Relaxed point defects in Bi2TeO5 (Aem2)

Each is one defect in a periodic cell, named by the atoms that it adds and removes. Nearby atoms may have rearranged, and its site needn't be the most stable one. Unless it was free, the lattice is the bulk crystal's, which may come from another functional.

Hf in place of one Bi atom (Bi23HfO60Te12, charge +1), loosely relaxed in r2SCAN+rVV10:
96
Lattice="-11.5418 0 0 0 8.2209 8.2457 0 8.2209 -8.2457" pbc="T T T"
O -11.496 8.17 -6.82
Bi -1.311 6.68 -5.804
Te -7.369 6.985 -5.772
Te -4.205 9.554 -5.844
Hf -10.341 9.405 -5.702
O -9.008 7.635 -5.086
O -2.691 8.939 -4.947
O -11.492 10.772 -4.569
O -11.4 5.515 -4.456
O -8.603 10.456 -4.526
O -4.998 10.6 -4.497
O -6.823 5.934 -4.325
O -11.371 8.296 -4.177
O -3.416 5.637 -4.032
O -9.185 3.872 -3.595
O -2.3 12.024 -3.639
Te -7.493 9.579 -3.236
Bi -10.285 6.846 -2.966
Te -4.294 6.94 -3.009
Bi -1.221 9.64 -3.04
Bi -4.259 12.219 -2.953
Bi -7.241 4.06 -2.898
Bi -1.313 4.084 -2.831
Bi -10.198 12.327 -2.847
O -6.962 11.03 -2.179
O -2.8 7.571 -2.088
O -8.836 8.884 -2.15
O -4.922 2.472 -1.695
O -0.118 2.672 -1.66
O -0.113 5.536 -1.739
O -5.064 5.87 -1.659
O -11.388 10.889 -1.719
O -11.385 13.762 -1.728
O -6.474 14.113 -1.617
O -0.007 8.159 -1.439
O -3.386 13.755 -1.351
O -8.169 2.565 -1.291
O -8.16 5.518 -1.274
O -3.277 10.718 -1.312
O -2.365 4.398 -0.889
O -9.2 12.7 -0.848
Bi -1.344 6.697 -0.278
Te -7.317 6.842 -0.257
Bi -10.199 14.901 -0.251
Te -4.205 15.094 -0.327
Bi -1.141 1.295 -0.168
Bi -10.356 9.497 -0.19
Te -4.249 9.525 -0.246
Bi -7.244 12.414 -0.225
Te -7.344 1.395 -0.09
Bi -10.191 4.072 -0.089
Bi -4.3 4.169 -0.148
Bi -1.339 12.295 -0.119
O -2.622 15.628 0.533
O -8.874 7.434 0.592
O -2.855 8.8 0.741
O -8.852 1.01 0.944
O -11.473 5.466 1.032
O -4.952 10.73 1.02
O -0.215 10.828 1.03
O -0.098 13.714 1.005
O -11.162 2.517 1.122
O -6.538 2.634 1.066
O -6.532 5.812 1.139
O -5.014 14.106 1.058
O -11.535 8.163 1.331
O -3.336 2.632 1.363
O -8.188 10.852 1.391
O -8.13 13.887 1.392
O -3.321 5.622 1.451
O -9.152 4.517 1.84
O -2.377 12.608 1.857
Te -7.283 9.585 2.44
Bi -10.232 6.697 2.469
Te -4.217 6.871 2.523
Bi -7.267 4.203 2.618
Bi -1.235 9.482 2.561
Bi -4.315 12.39 2.579
Bi -1.239 4.012 2.659
Bi -10.21 12.272 2.675
O -2.704 7.462 3.44
O -8.751 8.935 3.397
O -0.114 5.465 3.833
O -4.927 5.697 3.824
O -6.503 10.675 3.764
O -11.403 10.839 3.768
O -11.521 8.207 4.114
O -3.367 10.859 4.099
O -8.204 5.668 4.3
Te -4.178 9.588 5.22
Bi -1.212 6.883 5.313
Te -7.255 6.957 5.28
Bi -10.219 9.645 5.253
O -2.601 9.083 6.086
O -8.685 7.636 6.27
O -11.507 8.173 6.865

Hf in place of one Bi atom (Bi23HfO60Te12, charge -1), loosely relaxed in r2SCAN+rVV10:
96
Lattice="-11.5418 0 0 0 8.2209 8.2457 0 8.2209 -8.2457" pbc="T T T"
O -0.019 8.283 -6.863
Te -7.309 6.894 -5.824
Bi -10.246 9.649 -5.792
Bi -1.316 6.988 -5.666
Te -4.34 9.73 -5.718
O -8.921 7.418 -5.043
O -2.63 9.056 -5.002
O -6.645 5.78 -4.478
O -0.094 10.965 -4.505
O -11.397 5.638 -4.407
O -0.016 8.318 -4.172
O -3.441 5.577 -4.099
O -7.648 11.274 -4.021
O -4.756 10.259 -3.923
O -2.404 12.083 -3.66
O -9.178 3.91 -3.628
Te -7.244 9.683 -3.114
Bi -1.4 9.778 -3.133
Te -4.271 6.869 -3.008
Bi -10.344 6.974 -2.955
Bi -7.234 4.01 -2.9
Bi -4.34 12.233 -2.875
Bi -1.367 4.182 -2.804
Bi -10.231 12.481 -2.774
O -8.975 9.351 -2.47
O -2.707 7.438 -2.165
O -0.14 2.709 -1.756
O -6.693 13.871 -1.831
O -5.128 2.264 -1.667
O -0.159 5.611 -1.704
O -4.988 5.769 -1.665
O -11.479 11.003 -1.732
O -6.508 10.451 -1.57
O -11.538 13.745 -1.621
O -8.187 2.588 -1.43
O -11.505 8.28 -1.404
O -3.381 13.901 -1.401
O -8.154 5.598 -1.344
O -3.436 10.895 -1.219
O -2.388 3.821 -0.872
O -9.193 12.108 -0.823
Te -7.381 1.127 -0.451
Bi -10.229 9.816 -0.362
Bi -1.354 1.551 -0.253
Te -7.235 6.817 -0.266
Te -4.256 9.499 -0.273
Te -4.227 15.125 -0.259
Bi -1.174 6.947 -0.189
Bi -7.224 12.298 -0.164
Bi -10.373 15.154 -0.18
Bi -4.338 3.977 -0.061
Bi -10.106 4.123 -0.079
Bi -1.364 12.391 -0.081
O -9.084 0.707 0.372
O -8.708 7.487 0.645
O -2.698 8.95 0.605
O -2.681 15.693 0.599
O -11.392 2.742 1.041
O -6.546 5.626 1.039
O -0.099 10.951 1.01
O -4.921 13.953 1.037
O -11.255 5.593 1.067
O -5.05 10.489 1.119
O -0.247 13.829 1.107
O -3.411 5.63 1.258
O -8.111 13.86 1.274
O -0.014 8.286 1.359
O -3.23 2.652 1.451
O -8.131 10.858 1.458
O -8.783 3.832 1.657
O -2.396 12.041 1.934
O -5.733 2.975 2.017
Te -4.391 6.724 2.427
Te -7.303 9.51 2.46
Bi -1.307 9.764 2.457
Bi -1.291 4.184 2.639
Hf -7.132 4.266 2.586
Bi -10.315 6.989 2.592
Bi -4.337 12.246 2.626
Bi -10.23 12.444 2.682
O -8.858 8.997 3.367
O -5.193 5.375 3.49
O -2.969 7.225 3.505
O -0.149 5.62 3.839
O -7.953 5.749 3.775
O -6.516 10.547 3.827
O -11.43 10.972 3.753
O -0.072 8.323 4.097
O -3.465 10.797 4.23
Te -7.467 6.89 5.234
Te -4.328 9.46 5.224
Bi -10.293 9.737 5.232
Bi -1.277 6.942 5.334
O -9.242 6.845 5.81
O -2.787 8.935 6.151
O -0.073 8.254 6.858

Hf in place of one Bi atom (Bi23HfO60Te12, atomic moments summing to 0.7 μB), loosely relaxed in r2SCAN+rVV10:
96
Lattice="-11.5418 0 0 0 8.2209 8.2457 0 8.2209 -8.2457" pbc="T T T"
O -11.538 8.282 -6.862
Te -7.329 6.885 -5.806
Bi -1.308 6.986 -5.667
Bi -10.279 9.657 -5.73
Te -4.317 9.693 -5.748
O -8.902 7.432 -4.975
O -2.638 9.019 -4.998
O -6.641 5.754 -4.474
O -0.097 10.968 -4.487
O -11.387 5.636 -4.4
O -0.022 8.323 -4.172
O -3.412 5.628 -4.126
O -7.661 11.267 -4.06
O -4.794 10.31 -4.017
O -9.172 3.892 -3.625
O -2.393 12.08 -3.642
Te -7.277 9.695 -3.113
Bi -1.413 9.772 -3.105
Te -4.266 6.891 -3.02
Bi -7.221 4.055 -2.944
Bi -10.352 6.98 -2.941
Bi -4.337 12.225 -2.88
Bi -1.358 4.185 -2.816
Bi -10.244 12.456 -2.767
O -9.023 9.406 -2.494
O -2.724 7.481 -2.154
O -0.133 2.717 -1.753
O -6.694 13.844 -1.848
O -0.168 5.622 -1.697
O -4.965 5.753 -1.699
O -11.506 11.017 -1.719
O -5.106 2.271 -1.626
O -6.536 10.481 -1.579
O -11.51 13.768 -1.611
O -8.163 2.533 -1.408
O -8.163 5.594 -1.363
O -11.54 8.305 -1.411
O -3.376 13.89 -1.416
O -3.424 10.86 -1.241
O -2.367 3.821 -0.865
O -9.221 12.122 -0.806
Bi -10.246 9.811 -0.35
Te -7.287 1.258 -0.34
Bi -1.337 1.557 -0.252
Te -7.243 6.808 -0.277
Te -4.271 9.502 -0.262
Te -4.212 15.108 -0.265
Bi -1.201 6.962 -0.188
Bi -7.243 12.285 -0.156
Bi -10.387 15.129 -0.171
Bi -4.314 4.014 -0.086
Bi -10.154 4.147 -0.089
Bi -1.366 12.392 -0.083
O -8.846 0.659 0.525
O -8.711 7.482 0.637
O -2.725 8.943 0.629
O -2.663 15.666 0.591
O -11.387 2.734 1.043
O -6.545 5.607 1.013
O -0.109 10.95 1.012
O -4.921 13.938 1.026
O -11.282 5.598 1.072
O -5.051 10.529 1.11
O -0.212 13.826 1.094
O -3.377 5.665 1.257
O -8.15 13.852 1.311
O -0.024 8.291 1.357
O -3.254 2.7 1.504
O -8.159 10.841 1.454
O -8.791 3.83 1.618
O -5.879 2.825 1.832
O -2.38 12.054 1.937
Te -4.409 6.69 2.44
Hf -7.13 4.21 2.527
Te -7.292 9.521 2.459
Bi -1.317 9.774 2.458
Bi -10.326 6.988 2.586
Bi -4.326 12.269 2.625
Bi -1.307 4.188 2.655
Bi -10.228 12.436 2.681
O -5.197 5.261 3.418
O -8.817 8.969 3.393
O -3.039 7.185 3.584
O -7.946 5.741 3.731
O -0.156 5.625 3.848
O -6.509 10.582 3.81
O -11.442 10.973 3.758
O -0.079 8.324 4.093
O -3.451 10.833 4.265
Te -7.445 6.833 5.18
Te -4.31 9.483 5.238
Bi -10.303 9.725 5.221
Bi -1.279 6.949 5.338
O -9.183 6.927 5.824
O -2.774 8.935 6.155
O -0.049 8.275 6.867

Hf in place of one Bi atom (Bi23HfO60Te12, charge +1), relaxed in HSE06:
96
Lattice="-11.5418 0 0 0 8.2209 8.2457 0 8.2209 -8.2457" pbc="T T T"
O -2.777 7.511 -7.532
O -8.535 8.94 -7.335
O -11.497 8.222 -6.834
Te -7.277 6.885 -5.685
Bi -1.21 6.855 -5.725
Te -4.167 9.512 -5.711
Bi -10.269 9.556 -5.686
O -2.604 8.898 -4.935
O -8.777 7.477 -4.78
O -11.249 5.605 -4.492
O -0.14 10.872 -4.497
O -6.613 5.687 -4.4
O -7.641 11.195 -4.296
O -4.848 10.384 -4.196
O -0.035 8.228 -4.126
O -3.379 5.57 -4.008
O -2.385 12.072 -3.663
O -9.129 3.832 -3.643
Te -7.299 9.791 -3.122
Te -4.299 6.843 -3.009
Bi -10.355 6.894 -2.964
Bi -1.319 9.694 -3.028
Bi -7.203 4.02 -2.912
Bi -4.301 12.206 -2.903
Bi -1.377 4.1 -2.815
Bi -10.157 12.257 -2.763
O -9.039 9.7 -2.489
O -2.871 7.561 -2.07
O -0.166 2.635 -1.779
O -0.247 5.636 -1.811
O -11.346 13.783 -1.798
O -6.552 13.977 -1.785
O -5.028 5.77 -1.655
O -6.524 10.738 -1.713
O -11.459 10.961 -1.687
O -4.946 2.45 -1.641
O -8.139 5.58 -1.415
O -0.052 8.272 -1.395
O -3.431 10.801 -1.305
O -3.316 13.82 -1.3
O -8.131 2.595 -1.152
O -2.35 4.108 -0.884
O -9.167 12.546 -0.845
Te -7.307 6.847 -0.348
Bi -10.249 14.937 -0.288
Bi -1.174 1.385 -0.239
Bi -1.306 6.864 -0.247
Te -4.298 9.523 -0.249
Bi -10.354 9.612 -0.248
Te -4.216 15.059 -0.247
Bi -4.269 4.11 -0.15
Bi -10.178 4.159 -0.092
Bi -1.385 12.33 -0.087
Bi -7.22 12.407 -0.133
Te -7.149 1.52 -0.005
O -8.833 7.484 0.476
O -2.819 8.919 0.683
O -11.213 2.622 0.996
O -11.417 5.582 0.969
O -6.618 5.77 1.032
O -0.181 10.855 0.977
O -0.191 13.787 0.967
O -5.048 10.625 1.068
O -4.941 13.926 1.059
O -6.58 2.814 1.262
O -0.026 8.249 1.328
O -3.34 5.69 1.367
O -8.149 10.859 1.405
O -8.131 13.897 1.43
O -3.407 2.644 1.52
O -9.03 4.384 1.729
O -2.371 12.064 1.882
Te -7.276 9.565 2.425
Hf -7.284 4.365 2.498
Te -4.47 6.664 2.479
Bi -10.352 6.837 2.479
Bi -1.283 9.715 2.467
Bi -4.301 12.233 2.613
Bi -1.348 4.092 2.671
Bi -10.128 12.326 2.689
O -5.344 5.177 3.294
O -8.756 8.949 3.364
O -0.24 5.602 3.713
O -11.358 10.868 3.689
O -3.284 7.098 3.815
O -6.485 10.611 3.762
O -8.054 5.709 3.952
O -0.006 8.234 4.104
O -3.393 10.732 4.189
Te -7.295 6.897 5.183
Bi -10.255 9.645 5.193
Bi -1.222 6.875 5.296
Te -4.243 9.504 5.306
O -8.825 7.415 6.06
O -2.719 8.947 6.202
O -11.535 8.18 6.895

Hf in place of one Bi atom (Bi23HfO60Te12, atomic moments summing to 0.7 μB), relaxed in HSE06:
96
Lattice="-11.5418 0 0 0 8.2209 8.2457 0 8.2209 -8.2457" pbc="T T T"
O -11.537 8.274 -6.851
Te -7.321 6.881 -5.783
Bi -10.286 9.646 -5.757
Bi -1.307 6.98 -5.689
Te -4.323 9.707 -5.733
O -2.672 9.005 -4.961
O -8.852 7.45 -4.92
O -0.147 10.929 -4.561
O -11.352 5.652 -4.451
O -6.633 5.737 -4.473
O -0.032 8.31 -4.155
O -3.413 5.651 -4.101
O -7.687 11.236 -4.078
O -4.802 10.345 -4.017
O -2.397 12.092 -3.674
O -9.163 3.927 -3.649
Te -7.27 9.711 -3.092
Bi -1.406 9.753 -3.14
Te -4.278 6.879 -2.988
Bi -10.37 6.964 -2.963
Bi -7.227 4.067 -2.947
Bi -4.316 12.22 -2.875
Bi -1.398 4.177 -2.803
Bi -10.224 12.45 -2.748
O -8.986 9.389 -2.45
O -2.78 7.505 -2.093
O -6.681 13.829 -1.853
O -0.191 2.678 -1.821
O -11.459 10.992 -1.781
O -0.228 5.645 -1.747
O -4.969 5.731 -1.687
O -11.487 13.782 -1.655
O -5.11 2.318 -1.631
O -6.534 10.53 -1.582
O -8.165 2.511 -1.4
O -11.537 8.294 -1.389
O -3.365 13.901 -1.376
O -8.154 5.622 -1.33
O -3.417 10.836 -1.244
O -2.387 3.838 -0.891
O -9.204 12.148 -0.836
Bi -10.265 9.8 -0.381
Te -7.267 1.26 -0.345
Bi -1.315 1.543 -0.278
Te -7.228 6.805 -0.241
Bi -1.194 6.951 -0.204
Te -4.28 9.519 -0.242
Bi -10.401 15.117 -0.195
Te -4.216 15.102 -0.243
Bi -4.308 4.02 -0.076
Bi -10.104 4.142 -0.079
Bi -7.249 12.302 -0.147
Bi -1.397 12.387 -0.076
O -8.762 0.618 0.571
O -2.717 15.712 0.644
O -8.655 7.516 0.688
O -2.785 8.912 0.678
O -0.164 10.915 0.946
O -11.314 2.694 0.977
O -11.225 5.614 1.028
O -6.542 5.605 1.039
O -0.26 13.846 1.043
O -4.916 13.927 1.034
O -5.047 10.572 1.104
O -3.399 5.67 1.28
O -8.143 13.87 1.332
O -0.028 8.278 1.375
O -3.261 2.69 1.52
O -8.162 10.843 1.454
O -8.77 3.844 1.592
O -5.882 2.812 1.84
O -2.396 12.074 1.895
Bi -1.298 9.764 2.432
Hf -7.122 4.194 2.539
Te -4.426 6.674 2.464
Te -7.288 9.555 2.472
Bi -10.334 6.977 2.565
Bi -4.318 12.278 2.619
Bi -1.336 4.185 2.666
Bi -10.2 12.437 2.696
O -5.204 5.246 3.435
O -8.767 8.958 3.426
O -3.092 7.181 3.622
O -11.386 10.938 3.69
O -0.203 5.647 3.797
O -7.935 5.72 3.753
O -6.519 10.639 3.802
O -0.075 8.315 4.109
O -3.444 10.823 4.265
Te -7.426 6.815 5.179
Bi -10.315 9.713 5.191
Bi -1.276 6.939 5.314
Te -4.317 9.512 5.259
O -9.134 6.964 5.855
O -2.823 8.927 6.199
O -0.058 8.263 6.882

Hf in place of one Bi atom (Bi23HfO60Te12, charge -1), loosely relaxed in HSE06:
96
Lattice="-11.5418 0 0 0 8.2209 8.2457 0 8.2209 -8.2457" pbc="T T T"
O -0.012 8.273 -6.859
Te -7.301 6.891 -5.798
Bi -10.242 9.637 -5.834
Bi -1.311 6.98 -5.69
Te -4.34 9.753 -5.703
O -8.862 7.453 -4.974
O -2.662 9.033 -4.97
O -0.138 10.923 -4.582
O -11.363 5.647 -4.454
O -6.628 5.764 -4.482
O -0.03 8.296 -4.156
O -3.438 5.609 -4.075
O -7.671 11.244 -4.045
O -4.756 10.31 -3.929
O -9.171 3.935 -3.651
O -2.404 12.103 -3.697
Bi -1.393 9.758 -3.178
Te -7.238 9.704 -3.089
Te -4.284 6.862 -2.974
Bi -10.363 6.957 -2.975
Bi -7.243 4.013 -2.896
Bi -4.311 12.233 -2.87
Bi -1.405 4.173 -2.795
Bi -10.216 12.473 -2.754
O -8.942 9.34 -2.431
O -2.768 7.471 -2.099
O -0.197 2.672 -1.825
O -0.22 5.631 -1.755
O -11.433 10.975 -1.797
O -6.686 13.858 -1.824
O -5.126 2.326 -1.677
O -4.987 5.746 -1.653
O -11.526 13.751 -1.666
O -6.512 10.506 -1.566
O -8.191 2.57 -1.439
O -11.502 8.265 -1.38
O -3.37 13.918 -1.361
O -8.15 5.626 -1.304
O -3.426 10.871 -1.219
O -2.402 3.836 -0.892
O -9.187 12.133 -0.846
Te -7.363 1.125 -0.469
Bi -10.249 9.805 -0.395
Bi -1.327 1.535 -0.28
Te -4.27 9.52 -0.251
Te -7.217 6.814 -0.231
Bi -1.17 6.935 -0.204
Bi -10.379 15.14 -0.204
Te -4.231 15.121 -0.235
Bi -10.057 4.124 -0.073
Bi -7.24 12.314 -0.148
Bi -1.393 12.389 -0.074
Bi -4.325 3.986 -0.048
O -9.01 0.632 0.405
O -8.64 7.53 0.701
O -2.766 8.913 0.656
O -2.734 15.738 0.652
O -0.155 10.912 0.944
O -11.318 2.704 0.968
O -11.197 5.614 1.017
O -4.919 13.943 1.046
O -6.543 5.62 1.062
O -5.049 10.535 1.118
O -0.287 13.843 1.061
O -3.421 5.636 1.295
O -8.118 13.882 1.302
O -0.024 8.268 1.378
O -3.235 2.652 1.476
O -8.144 10.856 1.465
O -8.764 3.838 1.63
O -2.412 12.066 1.894
O -5.747 2.954 2.012
Bi -1.292 9.75 2.429
Te -4.403 6.712 2.455
Te -7.299 9.544 2.476
Hf -7.125 4.248 2.592
Bi -1.314 4.178 2.648
Bi -10.323 6.979 2.572
Bi -4.328 12.262 2.626
Bi -10.204 12.441 2.694
O -8.804 8.977 3.408
O -5.201 5.367 3.509
O -3.028 7.238 3.555
O -11.381 10.937 3.686
O -0.192 5.643 3.785
O -7.933 5.727 3.789
O -6.527 10.601 3.825
O -0.069 8.314 4.109
O -3.451 10.784 4.227
Te -7.456 6.859 5.232
Te -4.333 9.493 5.246
Bi -10.306 9.726 5.198
Bi -1.27 6.935 5.312
O -9.208 6.864 5.835
O -2.839 8.927 6.2
O -0.078 8.245 6.871
